Relaxed point defects in Ge2Si17 (Imma)

Each is one defect in a periodic cell, named by the atoms that it adds and removes. Nearby atoms may have rearranged, and its site needn't be the most stable one. Unless it was free, the lattice is the bulk crystal's, which may come from another functional.

One Si vacancy (Ge36Si305, charge -2), loosely relaxed in r2SCAN:
341
Lattice="11.5953 0 0 0 11.5969 0 5.7976 5.7985 51.9341" pbc="T T T"
Ge 3.863 0.966 0.732
Ge 7.728 0.966 0.732
Ge 11.593 0.967 0.733
Ge 3.864 4.832 0.732
Ge 7.729 4.832 0.733
Ge 11.594 4.833 0.733
Ge 3.864 8.697 0.732
Ge 7.728 8.698 0.734
Ge 11.594 8.698 0.734
Ge 1.93 0.965 2.201
Ge 5.795 0.965 2.201
Ge 9.659 0.965 2.201
Ge 1.931 4.831 2.201
Ge 5.795 4.831 2.201
Ge 9.661 4.831 2.201
Ge 1.931 8.696 2.202
Ge 5.795 8.697 2.202
Ge 9.661 8.696 2.202
Si 1.934 2.899 3.611
Si 5.799 2.898 3.611
Si 9.663 2.898 3.611
Si 1.934 6.764 3.611
Si 5.799 6.764 3.611
Si 9.663 6.764 3.612
Si 1.934 10.629 3.611
Si 5.798 10.63 3.611
Si 9.663 10.63 3.611
Si 3.867 2.899 4.967
Si 7.731 2.9 4.967
Si 11.596 2.899 4.965
Si 3.867 6.765 4.967
Si 7.731 6.765 4.967
Si 11.596 6.765 4.966
Si 3.866 10.63 4.967
Si 7.731 10.63 4.967
Si 11.596 10.63 4.966
Si 3.866 0.966 6.329
Si 7.731 0.967 6.329
Si 11.596 0.967 6.327
Si 3.866 4.832 6.329
Si 7.731 4.833 6.33
Si 11.596 4.832 6.328
Si 3.866 8.697 6.33
Si 7.731 8.698 6.329
Si 11.596 8.698 6.329
Si 1.933 0.968 7.688
Si 5.799 0.968 7.69
Si 9.664 0.968 7.688
Si 1.933 4.833 7.689
Si 5.798 4.834 7.691
Si 9.664 4.834 7.69
Si 1.933 8.699 7.689
Si 5.799 8.699 7.691
Si 9.663 8.699 7.69
Si 1.931 2.9 9.049
Si 9.662 2.9 9.048
Si 1.93 6.766 9.05
Si 1.931 10.632 9.048
Si 9.663 10.633 9.049
Si 5.796 2.901 9.051
Si 5.796 6.766 9.053
Si 9.663 6.766 9.051
Si 5.796 10.632 9.05
Si 3.862 2.9 10.409
Si 7.73 2.9 10.409
Si 11.594 2.9 10.409
Si 3.861 6.766 10.412
Si 7.73 6.767 10.412
Si 11.594 6.766 10.413
Si 3.862 10.633 10.41
Si 7.73 10.633 10.409
Si 11.594 10.633 10.41
Si 3.862 4.832 11.77
Si 7.731 4.832 11.769
Si 11.595 4.831 11.77
Si 3.861 8.701 11.77
Si 7.731 8.701 11.77
Si 11.594 8.701 11.77
Si 3.863 12.565 11.771
Si 7.731 12.564 11.77
Si 11.594 12.565 11.77
Si 1.93 4.83 13.132
Si 5.797 4.831 13.125
Si 9.664 4.829 13.131
Si 1.929 8.703 13.133
Si 5.796 8.701 13.125
Si 9.664 8.701 13.131
Si 1.93 12.565 13.132
Si 5.798 12.564 13.126
Si 9.663 12.562 13.132
Si 1.932 2.898 14.494
Si 5.8 2.899 14.485
Si 9.666 2.895 14.494
Si 1.931 6.766 14.487
Si 5.798 6.766 14.48
Si 9.665 6.765 14.486
Si 1.929 10.636 14.496
Si 5.796 10.632 14.485
Si 9.663 10.632 14.494
Si 3.87 2.902 15.846
Si 7.73 2.899 15.847
Si 3.867 6.768 15.84
Si 7.729 6.766 15.839
Si 3.866 10.634 15.848
Si 7.726 10.632 15.846
Si 11.598 2.9 15.861
Si 11.595 6.767 15.85
Si 11.592 10.634 15.863
Si 3.87 4.837 17.199
Si 7.726 4.835 17.2
Si 11.596 4.837 17.214
Si 3.869 8.698 17.201
Si 7.725 8.696 17.2
Si 11.595 8.695 17.215
Si 3.872 12.568 17.207
Si 7.722 12.563 17.206
Si 11.594 12.567 17.231
Si 5.797 4.84 18.564
Si 9.653 4.842 18.564
Si 13.538 4.836 18.563
Si 5.797 8.691 18.565
Si 9.651 8.696 18.564
Si 13.536 8.689 18.564
Si 5.797 12.564 18.575
Si 9.64 12.573 18.577
Si 13.546 12.559 18.576
Si 5.788 2.91 19.926
Si 9.616 2.922 19.933
Si 13.533 2.906 19.921
Si 5.796 6.765 19.934
Si 9.635 6.767 19.931
Si 13.549 6.763 19.931
Si 5.806 10.622 19.925
Si 9.653 10.628 19.92
Si 13.565 10.614 19.928
Si 11.574 2.898 21.238
Si 11.591 6.764 21.248
Si 11.609 10.629 21.238
Si 3.867 2.91 21.291
Si 7.682 2.965 21.329
Si 3.881 6.756 21.315
Si 7.708 6.779 21.317
Si 3.904 10.577 21.315
Si 7.726 10.623 21.292
Si 11.54 4.822 22.583
Si 11.637 8.705 22.584
Si 3.87 12.549 22.605
Si 7.722 12.583 22.606
Si 11.592 12.562 22.589
Si 3.87 4.832 22.684
Si 3.994 8.644 22.736
Si 7.714 8.702 22.684
Si 7.586 4.906 22.756
Si 13.466 4.809 23.921
Si 9.712 8.715 23.927
Si 13.563 8.667 23.942
Si 13.523 12.545 23.943
Si 5.797 12.569 23.949
Si 9.663 12.579 23.945
Si 9.62 4.862 23.95
Si 5.637 5.004 24.28
Si 5.925 8.54 24.253
Si 5.756 2.893 25.301
Si 9.637 2.92 25.29
Si 13.509 2.882 25.286
Si 13.524 6.725 25.272
Si 9.674 6.799 25.284
Si 5.835 10.643 25.292
Si 9.679 10.644 25.288
Si 13.552 10.606 25.286
Si 4.038 6.608 26.295
Si 7.572 6.893 26.325
Si 11.602 6.762 26.626
Si 3.898 10.588 26.626
Si 11.615 10.631 26.631
Si 7.75 10.681 26.649
Si 7.698 14.532 26.632
Si 11.575 14.493 26.632
Si 3.84 14.435 26.653
Si 7.674 4.962 27.84
Si 3.939 8.554 27.821
Si 3.866 4.839 27.89
Si 7.736 8.683 27.893
Si 11.58 4.837 27.972
Si 11.615 8.689 27.969
Si 3.855 12.509 27.992
Si 7.739 12.606 27.991
Si 11.595 12.562 27.985
Si 13.594 8.65 29.247
Si 5.788 4.848 29.263
Si 13.539 4.833 29.285
Si 9.607 4.871 29.261
Si 5.813 8.678 29.26
Si 9.658 8.694 29.287
Si 13.527 12.542 29.338
Si 5.797 12.561 29.326
Si 9.664 12.578 29.338
Si 5.798 6.764 30.643
Si 13.54 6.755 30.649
Si 5.799 10.606 30.646
Si 13.549 10.583 30.645
Si 5.796 14.517 30.646
Si 9.646 14.534 30.649
Si 9.655 6.773 30.653
Si 9.661 10.622 30.658
Si 13.535 14.501 30.656
Si 3.872 6.764 32.014
Si 7.723 6.763 32.013
Si 11.598 6.765 32.002
Si 3.874 10.621 32.014
Si 7.728 10.618 32.013
Si 11.605 10.609 32.003
Si 3.869 14.505 32.014
Si 7.722 14.503 32.013
Si 11.591 14.515 32.002
Si 11.597 12.563 33.348
Si 3.868 4.836 33.378
Si 7.728 4.834 33.377
Si 11.597 4.839 33.37
Si 3.865 8.694 33.379
Si 7.726 8.692 33.377
Si 11.592 8.69 33.373
Si 3.868 12.564 33.364
Si 7.726 12.561 33.362
Si 5.798 4.833 34.739
Si 9.664 4.831 34.731
Si 13.528 4.836 34.732
Si 5.796 8.695 34.739
Si 9.66 8.691 34.733
Si 13.525 8.696 34.733
Si 5.797 12.561 34.729
Si 9.664 12.558 34.716
Si 13.527 12.566 34.719
Si 5.797 6.764 36.1
Si 9.661 6.761 36.095
Si 13.525 6.766 36.095
Si 5.796 10.631 36.092
Si 9.663 10.629 36.084
Si 13.523 10.634 36.085
Si 5.798 14.492 36.091
Si 9.666 14.491 36.083
Si 13.526 14.496 36.085
Si 7.731 10.632 37.449
Si 11.593 10.633 37.448
Si 15.456 10.634 37.448
Si 7.733 14.494 37.448
Si 11.596 14.495 37.449
Si 15.458 14.497 37.448
Si 7.731 6.764 37.458
Si 11.593 6.765 37.455
Si 15.458 6.767 37.455
Si 7.732 4.829 38.812
Si 11.596 4.831 38.811
Si 15.46 4.832 38.81
Si 7.733 8.7 38.812
Si 11.595 8.701 38.811
Si 15.459 8.702 38.811
Si 7.733 12.563 38.81
Si 11.596 12.564 38.81
Si 15.46 12.566 38.81
Si 5.798 4.83 40.17
Si 9.665 4.83 40.172
Si 13.529 4.83 40.171
Si 5.799 8.7 40.17
Si 9.664 8.699 40.172
Si 13.528 8.7 40.172
Si 5.799 12.565 40.169
Si 9.665 12.564 40.171
Si 13.529 12.564 40.171
Si 5.8 6.765 41.528
Si 9.665 6.764 41.53
Si 13.53 6.765 41.53
Si 5.799 10.633 41.529
Si 9.665 10.632 41.532
Si 13.53 10.632 41.532
Si 5.8 14.496 41.531
Si 9.665 14.496 41.533
Si 13.531 14.496 41.532
Si 7.732 6.766 42.89
Si 11.598 6.765 42.891
Si 15.463 6.765 42.89
Si 7.731 10.632 42.891
Si 11.597 10.632 42.892
Si 15.463 10.632 42.891
Si 7.732 14.497 42.892
Si 11.598 14.496 42.892
Si 15.463 14.497 42.892
Si 7.731 8.698 44.25
Si 11.596 8.699 44.25
Si 15.461 8.698 44.25
Si 7.731 12.564 44.251
Si 11.596 12.564 44.253
Si 15.461 12.564 44.252
Si 7.731 16.431 44.251
Si 11.595 16.43 44.251
Si 15.461 16.43 44.251
Si 5.798 8.698 45.611
Si 9.664 8.699 45.611
Si 13.529 8.699 45.611
Si 5.799 12.564 45.612
Si 9.663 12.564 45.612
Si 13.528 12.564 45.613
Si 5.798 16.43 45.612
Si 9.663 16.431 45.612
Si 13.528 16.431 45.611
Si 5.798 6.766 46.974
Si 9.664 6.767 46.974
Si 13.528 6.767 46.973
Si 5.798 10.631 46.974
Si 9.663 10.632 46.974
Si 13.529 10.632 46.974
Si 5.797 14.498 46.974
Si 9.662 14.498 46.974
Si 13.528 14.498 46.973
Si 7.731 6.766 48.328
Si 11.597 6.766 48.329
Si 15.461 6.766 48.328
Si 7.731 10.632 48.328
Si 11.596 10.632 48.329
Si 15.461 10.632 48.329
Si 7.73 14.498 48.328
Si 11.595 14.498 48.328
Si 15.46 14.498 48.328
Ge 7.733 8.699 49.737
Ge 11.599 8.699 49.738
Ge 15.464 8.699 49.738
Ge 7.734 12.565 49.737
Ge 11.6 12.565 49.737
Ge 15.464 12.565 49.737
Ge 7.733 16.43 49.738
Ge 11.599 16.43 49.738
Ge 15.464 16.431 49.738
Ge 5.801 8.698 51.207
Ge 9.665 8.697 51.206
Ge 13.531 8.698 51.207
Ge 5.801 12.564 51.207
Ge 9.666 12.563 51.206
Ge 13.531 12.564 51.207
Ge 5.8 16.429 51.207
Ge 9.666 16.429 51.207
Ge 13.531 16.428 51.207

One interstitial Ge atom (Ge37Si306, charge +2), relaxed in r2SCAN:
343
Lattice="11.5953 0 0 0 11.5969 0 5.7976 5.7985 51.9341" pbc="T T T"
Ge 0.147 8.702 0.591
Ge 3.746 8.699 0.596
Ge 7.74 8.696 0.644
Ge 3.863 0.971 0.711
Ge 7.735 0.977 0.71
Ge 11.611 0.973 0.71
Ge 3.864 4.827 0.708
Ge 7.739 4.825 0.712
Ge 11.617 4.829 0.712
Ge 5.651 8.7 2.095
Ge 9.834 8.7 2.087
Ge 1.938 0.974 2.183
Ge 5.801 0.993 2.168
Ge 9.67 0.991 2.163
Ge 1.943 4.823 2.184
Ge 5.802 4.808 2.165
Ge 9.675 4.809 2.166
Ge 1.943 8.699 2.214
Ge 7.752 8.693 3.513
Si 1.937 2.898 3.6
Si 5.792 2.902 3.611
Si 9.676 2.899 3.608
Si 1.94 6.749 3.594
Si 5.752 6.72 3.601
Si 9.721 6.719 3.606
Si 1.934 10.647 3.595
Si 5.75 10.677 3.603
Si 9.716 10.678 3.603
Si 7.734 2.899 4.945
Si 3.861 2.901 4.961
Si 11.606 2.896 4.959
Si 7.732 6.677 5.028
Si 3.845 6.762 4.985
Si 11.628 6.758 4.985
Si 3.841 10.637 4.983
Si 11.623 10.634 4.984
Si 7.728 10.717 5.025
Si 3.86 0.979 6.331
Si 11.603 0.976 6.332
Si 3.86 4.824 6.331
Si 11.603 4.818 6.331
Si 3.853 8.7 6.331
Si 11.606 8.696 6.331
Si 7.731 1.044 6.389
Si 7.73 4.753 6.39
Si 7.732 8.698 6.382
Si 1.933 0.971 7.696
Si 5.777 0.976 7.705
Si 9.683 0.975 7.705
Si 1.933 4.83 7.696
Si 5.777 4.823 7.706
Si 9.683 4.823 7.704
Si 1.931 8.699 7.7
Si 5.773 8.697 7.701
Si 9.687 8.698 7.704
Si 1.928 6.763 9.049
Si 1.929 10.635 9.049
Si 1.93 2.9 9.055
Si 5.786 2.9 9.07
Si 9.67 2.899 9.069
Si 5.792 6.761 9.053
Si 9.66 6.76 9.053
Si 5.794 10.635 9.051
Si 9.659 10.635 9.053
Si 3.854 2.9 10.419
Si 7.728 2.901 10.411
Si 11.6 2.901 10.419
Si 3.858 6.767 10.407
Si 7.725 6.766 10.405
Si 11.593 6.766 10.407
Si 3.859 10.633 10.406
Si 7.725 10.632 10.407
Si 11.593 10.632 10.407
Si 3.859 4.836 11.765
Si 7.725 4.835 11.762
Si 11.592 4.836 11.765
Si 3.859 8.7 11.76
Si 7.726 8.699 11.76
Si 11.591 8.7 11.76
Si 3.858 12.562 11.766
Si 7.725 12.564 11.763
Si 11.592 12.562 11.765
Si 1.927 4.836 13.119
Si 5.792 4.835 13.116
Si 9.658 4.833 13.116
Si 1.927 8.699 13.116
Si 5.792 8.699 13.113
Si 9.659 8.699 13.114
Si 1.926 12.562 13.12
Si 5.792 12.562 13.116
Si 9.658 12.564 13.115
Si 1.927 2.9 14.47
Si 5.793 2.9 14.467
Si 9.657 2.9 14.468
Si 1.927 6.767 14.471
Si 5.793 6.767 14.468
Si 9.657 6.766 14.468
Si 1.927 10.63 14.471
Si 5.793 10.629 14.469
Si 9.657 10.631 14.469
Si 3.86 2.9 15.821
Si 7.724 2.899 15.821
Si 11.589 2.901 15.822
Si 3.861 6.766 15.822
Si 7.726 6.766 15.822
Si 11.588 6.767 15.823
Si 3.86 10.63 15.823
Si 7.725 10.63 15.822
Si 11.589 10.629 15.823
Si 3.86 4.833 17.174
Si 7.724 4.832 17.174
Si 11.589 4.834 17.176
Si 3.861 8.698 17.176
Si 7.723 8.698 17.176
Si 11.588 8.698 17.178
Si 3.859 12.564 17.175
Si 7.724 12.563 17.175
Si 11.589 12.563 17.174
Si 5.792 4.832 18.529
Si 9.656 4.832 18.529
Si 13.523 4.831 18.528
Si 5.792 8.697 18.53
Si 9.655 8.697 18.53
Si 13.523 8.697 18.529
Si 5.791 12.563 18.529
Si 9.657 12.562 18.528
Si 13.521 12.562 18.528
Si 5.791 2.899 19.883
Si 9.656 2.898 19.882
Si 13.521 2.898 19.882
Si 5.791 6.764 19.883
Si 9.656 6.764 19.884
Si 13.521 6.764 19.883
Si 5.79 10.63 19.883
Si 9.656 10.63 19.883
Si 13.521 10.629 19.883
Si 3.858 2.899 21.237
Si 7.724 2.898 21.237
Si 11.588 2.898 21.237
Si 3.858 6.764 21.237
Si 7.723 6.764 21.238
Si 11.589 6.763 21.238
Si 3.858 10.63 21.238
Si 7.723 10.63 21.237
Si 11.589 10.63 21.238
Si 3.86 4.832 22.591
Si 7.725 4.831 22.592
Si 11.59 4.831 22.592
Si 3.86 8.697 22.592
Si 7.725 8.698 22.592
Si 11.591 8.697 22.591
Si 3.86 12.563 22.592
Si 7.726 12.562 22.592
Si 11.59 12.563 22.592
Si 5.793 4.831 23.946
Si 9.658 4.831 23.946
Si 13.524 4.831 23.946
Si 5.793 8.697 23.946
Si 9.659 8.697 23.945
Si 13.523 8.697 23.946
Si 5.793 12.563 23.946
Si 9.658 12.563 23.947
Si 13.523 12.563 23.946
Si 5.794 2.899 25.301
Si 9.659 2.899 25.301
Si 13.524 2.899 25.3
Si 5.794 6.764 25.3
Si 9.659 6.765 25.3
Si 13.524 6.764 25.3
Si 5.794 10.63 25.3
Si 9.659 10.63 25.3
Si 13.524 10.63 25.3
Si 3.862 6.764 26.654
Si 7.727 6.764 26.654
Si 11.592 6.764 26.654
Si 3.862 10.63 26.653
Si 7.727 10.63 26.654
Si 11.592 10.629 26.654
Si 3.862 14.495 26.654
Si 7.727 14.495 26.654
Si 11.593 14.495 26.654
Si 3.864 4.832 28.007
Si 7.729 4.832 28.007
Si 11.595 4.832 28.007
Si 3.865 8.697 28.007
Si 7.73 8.697 28.007
Si 11.594 8.697 28.008
Si 3.865 12.562 28.007
Si 7.73 12.563 28.008
Si 11.594 12.562 28.008
Si 5.798 4.832 29.361
Si 9.663 4.831 29.361
Si 13.528 4.831 29.361
Si 5.798 8.697 29.361
Si 9.662 8.697 29.361
Si 13.528 8.697 29.361
Si 5.798 12.563 29.361
Si 9.663 12.563 29.362
Si 13.528 12.562 29.361
Si 5.801 6.764 30.715
Si 9.666 6.764 30.714
Si 13.531 6.765 30.714
Si 5.801 10.63 30.715
Si 9.666 10.63 30.715
Si 13.531 10.63 30.714
Si 5.801 14.496 30.714
Si 9.666 14.496 30.715
Si 13.531 14.495 30.714
Si 3.869 6.765 32.069
Si 7.734 6.765 32.068
Si 11.599 6.764 32.068
Si 3.869 10.631 32.068
Si 7.734 10.63 32.068
Si 11.6 10.63 32.069
Si 3.869 14.496 32.068
Si 7.734 14.496 32.069
Si 11.599 14.496 32.068
Si 3.871 4.832 33.422
Si 7.736 4.832 33.421
Si 11.601 4.832 33.421
Si 3.87 8.698 33.422
Si 7.736 8.697 33.422
Si 11.601 8.697 33.421
Si 3.871 12.563 33.422
Si 7.736 12.563 33.422
Si 11.601 12.563 33.422
Si 5.804 4.831 34.775
Si 9.669 4.832 34.774
Si 13.534 4.831 34.775
Si 5.804 8.697 34.774
Si 9.67 8.697 34.775
Si 13.534 8.697 34.775
Si 5.805 12.562 34.774
Si 9.669 12.563 34.775
Si 13.534 12.562 34.775
Si 5.807 6.764 36.128
Si 9.671 6.764 36.128
Si 13.536 6.764 36.128
Si 5.806 10.629 36.128
Si 9.67 10.63 36.128
Si 13.537 10.629 36.128
Si 5.807 14.495 36.127
Si 9.671 14.496 36.127
Si 13.536 14.495 36.128
Si 7.739 6.763 37.482
Si 11.604 6.764 37.48
Si 15.47 6.762 37.48
Si 7.739 10.629 37.482
Si 11.604 10.628 37.48
Si 15.47 10.629 37.482
Si 7.739 14.495 37.481
Si 11.603 14.495 37.48
Si 15.47 14.495 37.48
Si 7.74 4.83 38.834
Si 11.604 4.83 38.833
Si 15.471 4.83 38.833
Si 7.74 8.696 38.835
Si 11.606 8.696 38.833
Si 15.471 8.695 38.833
Si 7.74 12.562 38.834
Si 11.605 12.562 38.832
Si 15.471 12.563 38.833
Si 5.808 4.829 40.188
Si 9.673 4.829 40.187
Si 13.538 4.829 40.184
Si 5.808 8.695 40.187
Si 9.674 8.696 40.187
Si 13.539 8.695 40.186
Si 5.808 12.561 40.187
Si 9.674 12.562 40.187
Si 13.538 12.562 40.184
Si 5.81 6.762 41.54
Si 9.675 6.762 41.539
Si 13.54 6.76 41.537
Si 5.81 10.628 41.54
Si 9.676 10.629 41.54
Si 13.541 10.629 41.536
Si 5.811 14.493 41.541
Si 9.675 14.494 41.541
Si 13.541 14.494 41.539
Si 7.743 6.762 42.894
Si 11.609 6.762 42.891
Si 15.472 6.761 42.891
Si 7.743 10.63 42.894
Si 11.61 10.632 42.89
Si 15.471 10.631 42.891
Si 7.743 14.495 42.896
Si 11.609 14.495 42.893
Si 15.473 14.494 42.893
Si 7.743 8.696 44.245
Si 11.613 8.697 44.239
Si 15.469 8.697 44.24
Si 7.743 12.562 44.249
Si 11.609 12.562 44.247
Si 15.472 12.562 44.248
Si 7.743 16.428 44.25
Si 11.61 16.427 44.246
Si 15.471 16.427 44.247
Si 5.803 8.697 45.591
Si 9.682 8.696 45.59
Si 13.54 8.697 45.598
Si 5.808 12.561 45.602
Si 9.677 12.561 45.602
Si 13.54 12.561 45.603
Si 5.808 16.429 45.601
Si 9.678 16.43 45.601
Si 13.54 16.429 45.604
Si 9.679 6.771 46.95
Si 9.68 10.624 46.95
Si 5.803 6.769 46.95
Si 13.538 6.767 46.958
Si 5.804 10.624 46.95
Si 13.539 10.627 46.957
Si 5.807 14.496 46.956
Si 9.675 14.496 46.955
Si 13.538 14.495 46.958
Si 7.741 6.783 48.284
Si 11.607 6.77 48.307
Si 15.47 6.772 48.307
Si 7.741 10.61 48.285
Si 11.607 10.622 48.307
Si 15.47 10.622 48.306
Si 7.741 14.494 48.3
Si 11.606 14.494 48.307
Si 15.47 14.494 48.306
Ge 7.74 8.696 49.714
Ge 11.603 8.696 49.719
Ge 15.471 8.698 49.72
Ge 7.741 12.541 49.674
Ge 11.604 12.561 49.705
Ge 15.475 12.56 49.704
Ge 7.74 16.449 49.672
Ge 11.604 16.428 49.705
Ge 15.472 16.43 49.703
Ge 5.822 12.525 51.149
Ge 9.659 12.525 51.147
Ge 5.82 16.472 51.144
Ge 9.659 16.469 51.147
Ge 5.808 8.7 51.181
Ge 9.671 8.697 51.18
Ge 13.536 8.701 51.178
Ge 13.54 12.527 51.162
Ge 13.539 16.463 51.164
